Relaxed structures: P63/mmc Nb2AlC(10-10) on P4/mmm NbRu(101)

1 cell of Nb2AlC(10-10) on 3 of NbRu(101), with [1-210] along [010]; the film is strained by −1.8% and −1.9% in the plane and +1.6% along its normal. The learned potential PET-MAD placed the film on the substrate, for up to three pairs of terminations. DFT then relaxed up to 6 Å on each side of the interface, with the rest of the substrate held and the rest of the film rigid, and the same atoms of each slab alone.

The interface (10 Al, 10 C, 38 Nb and 18 Ru atoms), relaxed in r2SCAN+rVV10:
76
Lattice="3.0387 0 0 0 13.6771 0 0 0 40.32" pbc="T T F"
Nb 0.001 3.106 7.081
Nb 0.001 7.665 7.081
Nb 0.001 12.224 7.081
Ru 1.526 0.832 7.313
Ru 1.526 5.391 7.313
Ru 1.526 9.95 7.313
Ru 1.518 3.11 9.297
Ru 1.518 7.669 9.297
Ru 1.518 12.228 9.297
Nb 0.002 0.823 9.384
Nb 0.002 5.382 9.384
Nb 0.002 9.941 9.384
Ru 1.519 0.763 11.629
Nb 0 3.042 11.629
Ru 1.519 5.322 11.629
Nb 0 7.601 11.629
Ru 1.519 9.881 11.629
Nb 0 12.16 11.629
Ru 1.519 3.058 13.719
Ru 1.519 7.784 13.668
Nb 3.038 5.471 13.898
Nb 3.038 10.383 13.852
Nb 3.038 0.88 13.99
Ru 1.519 12.584 14.263
Nb 3.038 8.412 15.788
Nb 0 3.53 15.896
Ru 1.519 6.059 16.02
Ru 1.519 1.25 16.294
Ru 1.519 10.672 16.474
Nb 3.038 12.739 16.622
Ru 1.519 3.634 17.919
Ru 1.519 8.254 17.904
Nb 3.038 5.942 18.188
Ru 1.519 12.815 18.769
Nb 3.038 1.407 18.904
Nb 3.038 10.475 18.885
Nb 1.518 3.771 20.33
Nb 1.518 8.114 20.295
C 3.038 2.346 20.937
Al 3.037 5.941 20.906
C 3.037 9.516 20.943
Nb 1.518 1.141 21.833
Nb 1.518 10.708 21.845
Nb 3.038 3.603 22.858
Nb 3.037 8.232 22.85
Al 3.038 12.761 22.939
Al 1.518 5.916 22.975
C 1.518 2.382 23.74
C 1.518 9.448 23.74
Nb 3.038 1.247 24.704
Nb 3.037 10.588 24.702
Al 3.037 5.917 25.096
Nb 1.518 3.726 25.588
Nb 1.518 8.111 25.586
Al 1.519 12.757 25.611
C 3.038 2.499 26.501
C 3.036 9.336 26.5
Nb 1.52 1.273 27.412
Al 1.518 5.918 27.391
Nb 1.516 10.563 27.415
Nb 3.038 3.737 28.276
Nb 3.037 8.099 28.275
Al 3.036 12.755 28.36
C 1.519 2.533 29.2
C 1.518 9.304 29.2
Al 0 5.914 29.983
Nb 0.002 1.302 30.122
Nb 0 10.533 30.129
Nb 1.518 3.754 30.986
Nb 1.519 8.072 30.98
Al 1.519 12.753 30.979
C 3.037 2.687 32.034
C 3.038 9.132 32.033
Nb 1.52 1.359 32.658
Nb 1.52 10.464 32.657
Al 3.037 12.751 33.325

The strained slab of P63/mmc Nb2AlC(10-10) alone (10 Al, 10 C and 20 Nb atoms), relaxed in r2SCAN+rVV10:
40
Lattice="3.0387 0 0 0 13.6771 0 0 0 26.88" pbc="T T F"
Al 3.038 5.84 6.332
Nb 1.519 3.645 7.257
Nb 1.519 8.036 7.256
C 3.038 2.299 7.891
C 3.038 9.382 7.89
Nb 1.519 1.187 8.906
Nb 1.518 10.494 8.905
Al 1.518 5.84 8.957
Nb 3.038 3.611 9.82
Nb 3.038 8.07 9.819
Al 3.038 12.679 9.854
C 1.519 2.375 10.717
C 1.518 9.307 10.716
Al 3.037 5.84 11.553
Nb 3.038 1.177 11.653
Nb 3.037 10.504 11.653
Nb 1.518 3.648 12.526
Nb 1.518 8.033 12.524
Al 1.519 12.679 12.549
C 0 2.422 13.439
C 3.037 9.259 13.438
Al 1.518 5.84 14.329
Nb 1.52 1.196 14.351
Nb 1.517 10.486 14.354
Nb 3.038 3.659 15.214
Nb 3.037 8.022 15.213
Al 3.036 12.677 15.298
C 1.519 2.455 16.139
C 1.518 9.226 16.138
Al 0 5.837 16.921
Nb 0.002 1.225 17.06
Nb 0 10.456 17.067
Nb 1.518 3.676 17.924
Nb 1.519 7.995 17.918
Al 1.52 12.676 17.917
C 3.037 2.61 18.972
C 3.038 9.054 18.971
Nb 1.52 1.282 19.596
Nb 1.52 10.386 19.596
Al 3.037 12.673 20.263
